Relaxed crystal structures

Zn3PCl3 (Pm), relaxed in r2SCAN+rVV10:
{"group": "Pm", "cell": {"a": 6.365, "b": 3.927, "c": 6.585, "beta": 88.17}, "sites": [["Zn", "1a", 0, 0, 0], ["Zn", "1a", 0.5058, 0, 0.7339], ["Zn", "1b", 0.0524, 0.5, 0.5551], ["P", "1a", 0.1554, 0, 0.6872], ["Cl", "1a", 0.6427, 0, 0.0523], ["Cl", "1b", 0.1033, 0.5, 0.1897], ["Cl", "1b", 0.6633, 0.5, 0.5701]]}

Zn3AsI3 (Pm), relaxed in r2SCAN+rVV10:
{"group": "Pm", "cell": {"a": 6.934, "b": 4.19, "c": 7.314, "beta": 90.12}, "sites": [["Zn", "1a", 0, 0, 0], ["Zn", "1a", 0.4689, 0, 0.7312], ["Zn", "1b", 0.0284, 0.5, 0.5797], ["As", "1a", 0.1281, 0, 0.7005], ["I", "1a", 0.6268, 0, 0.0558], ["I", "1b", 0.131, 0.5, 0.2069], ["I", "1b", 0.6295, 0.5, 0.5434]]}

Cd3PCl3 (Pm-3m), relaxed in r2SCAN+rVV10:
{"group": "Pm-3m", "cell": {"a": 5.422}, "sites": [["Cd", "3d", 0.5, 0, 0], ["P", "1a", 0, 0, 0], ["Cl", "3c", 0, 0.5, 0.5]]}

Cd3AsI3 (P3m1), relaxed in r2SCAN+rVV10:
{"group": "P3m1", "cell": {"a": 4.412, "c": 14.343}, "sites": [["I", "1b", "1/3", "2/3", 0], ["Cd", "1a", 0, 0, 0.1097], ["As", "1a", 0, 0, 0.2862], ["Cd", "1b", "1/3", "2/3", 0.2954], ["I", "1b", "1/3", "2/3", 0.5343], ["Cd", "1a", 0, 0, 0.65], ["I", "1c", "2/3", "1/3", 0.7641]]}

Cd3AsI3 (Amm2), relaxed in r2SCAN+rVV10:
{"group": "Amm2", "cell": {"a": 4.511, "b": 8.99, "c": 12.716}, "sites": [["As", "2a", 0, 0, 0], ["Cd", "2b", 0.5, 0, 0.0944], ["Cd", "4d", 0, 0.2303, 0.8825], ["I", "4e", 0.5, 0.2616, 0.2368], ["I", "2a", 0, 0, 0.496]]}

Cd3SbI3 (Amm2), relaxed in r2SCAN+rVV10:
{"group": "Amm2", "cell": {"a": 4.696, "b": 9.292, "c": 12.889}, "sites": [["Sb", "2a", 0, 0, 0], ["Cd", "2b", 0.5, 0, 0.1051], ["Cd", "4d", 0, 0.2386, 0.8783], ["I", "4e", 0.5, 0.257, 0.2399], ["I", "2a", 0, 0, 0.4901]]}

Cd3AsI3 (Cm), relaxed in r2SCAN+rVV10:
{"group": "Cm", "cell": {"a": 14.919, "b": 4.495, "c": 7.8, "beta": 101.45}, "sites": [["As", "2a", 0, 0, 0], ["Cd", "2a", 0.5627, 0, 0.1293], ["Cd", "2a", 0.8258, 0, 0.9487], ["Cd", "2a", 0.0452, 0, 0.7037], ["I", "2a", 0.755, 0, 0.2559], ["I", "2a", 0.4929, 0, 0.4728], ["I", "2a", 0.2449, 0, 0.7235]]}

Cd3AsBr3 (P-4m2), relaxed in r2SCAN:
{"group": "P-4m2", "cell": {"a": 4.357, "c": 11.502}, "sites": [["As", "1a", 0, 0, 0], ["Cd", "2g", 0, 0.5, 0.1138], ["Br", "2f", 0.5, 0.5, 0.2745], ["Cd", "1c", 0.5, 0.5, 0.5], ["Br", "1d", 0, 0, 0.5]]}

Cd3AsI3 (Cm), relaxed in r2SCAN+rVV10:
{"group": "Cm", "cell": {"a": 16.701, "b": 4.515, "c": 7.786, "beta": 118.49}, "sites": [["As", "2a", 0.0655, 0, 0.76], ["Cd", "2a", 0.0163, 0, 0.0229], ["Cd", "2a", 0.5048, 0, 0.5899], ["Cd", "2a", 0.2382, 0, 0.9772], ["I", "2a", 0.5699, 0, 0.2887], ["I", "2a", 0.818, 0, 0.8674], ["I", "2a", 0.3098, 0, 0.3823]]}

Cd3AsI3 (Cm), relaxed in r2SCAN:
{"group": "Cm", "cell": {"a": 16.883, "b": 4.553, "c": 7.899, "beta": 118.45}, "sites": [["As", "2a", 0.0655, 0, 0.76], ["Cd", "2a", 0.0131, 0, 0.0149], ["Cd", "2a", 0.5081, 0, 0.5895], ["Cd", "2a", 0.237, 0, 0.9762], ["I", "2a", 0.5659, 0, 0.2782], ["I", "2a", 0.8166, 0, 0.8669], ["I", "2a", 0.3138, 0, 0.3772]]}

Hg3PI3 (Pm), relaxed in r2SCAN+rVV10:
{"group": "Pm", "cell": {"a": 7.365, "b": 4.534, "c": 7.139, "beta": 99.63}, "sites": [["Hg", "1a", 0, 0, 0], ["Hg", "1a", 0.4825, 0, 0.8836], ["Hg", "1b", 0.1392, 0.5, 0.5958], ["P", "1a", 0.1599, 0, 0.7302], ["I", "1a", 0.7377, 0, 0.2282], ["I", "1b", 0.2511, 0.5, 0.2222], ["I", "1b", 0.6754, 0.5, 0.7084]]}

Cd3SbI3 (Pmm2), relaxed in r2SCAN+rVV10:
{"group": "Pmm2", "cell": {"a": 4.698, "b": 9.275, "c": 6.246}, "sites": [["Cd", "1a", 0, 0, 0], ["Cd", "2h", 0.5, 0.241, 0.4641], ["Sb", "1c", 0.5, 0, 0.2178], ["I", "1d", 0.5, 0.5, 0.2248], ["I", "2g", 0, 0.2725, 0.745]]}
